Tetragonal LuInOSe2 from first principles

LuInOSe2 was derived from LaInOSe2 (Aem2; itself a constructed crystal) by replacing La by Lu.

Structure relaxed by r2SCAN in our DFT code. Relaxed separately: the hybrid HSE06 (our DFT code), PBEsol (our DFT code) and MS1 (VASP).

Computing times, on virtual CPUs of a shared AMD EPYC server
Method | k-points | One run
r2SCAN (our DFT code) | 3×8×8 | 89 s on 1 CPU
r2SCAN (VASP) | 3×8×8 | not given
PBEsol (our DFT code) | 3×8×8 | 48 s on 1 CPU
r2SCAN+D3(BJ)-ATM (our DFT code) | 3×8×8 | 52 s on 1 CPU
MS1 (VASP) | 3×8×8 | not given
DSH (our DFT code) | 1×4×4 | 89 s on 1 CPU
HSE06 (our DFT code) | 3×8×8 | 65 s on 8 CPUs
One run is the wall time to compute the 10-atom cell from scratch, at fixed geometry with those k-points, plus any analysis of its bands, orbitals and charges, which differs between methods. One run of DSH (our DFT code) leaves out the run for its permittivity.

MS1 is a meta-GGA “made simple”, with one fitted parameter. MS1 typically makes a semiconductor's gap 0.6 eV too narrow.

Tetragonal, P4/nmm (No. 129, origin choice 1), with a = 3.903 Å, c = 13.553 Å
O 2a (0, 0, 0)
Se 2c (0, 1/2, 0.1930), 2c (1/2, 0, 0.4151)
In 2c (0, 1/2, 0.3793)
Lu 2c (1/2, 0, 0.0783)

Lu has 4 O at 2.22 Å; In has 6 Se at 2.53 to 2.80 Å.

At 0 K, PBEsol finds no imaginary vibration at the zone centre.

Property | r2SCAN | HSE06 | PBEsol | MS1
Band gap (eV) | 0.93 | 1.43 | 0.50 | 0.95
Formation energy (eV/atom) | −1.948 | −1.849 | −1.734 | −1.745
Volume per atom (Å³) | 20.65 | 20.71 | 20.22 | 20.80
Bulk modulus (GPa) | n/a | 80 | 80 | n/a
Harmonic-mean electron mass (m_e) | 0.170 | 0.176 | 0.122 | 0.161
Shear modulus (GPa) | n/a | 31 | 32 | n/a
Debye temperature from elasticity (K) | n/a | 250 | 251 | n/a
Highest TO phonon at Γ (cm⁻¹) | n/a | 512 | 509 | n/a

In r2SCAN the valence edge is mainly Se p; the conduction edge is mainly In s and Se p. The machine-learned potential SevenNet-l3i5 has no result, as it relaxes the crystal to another structure.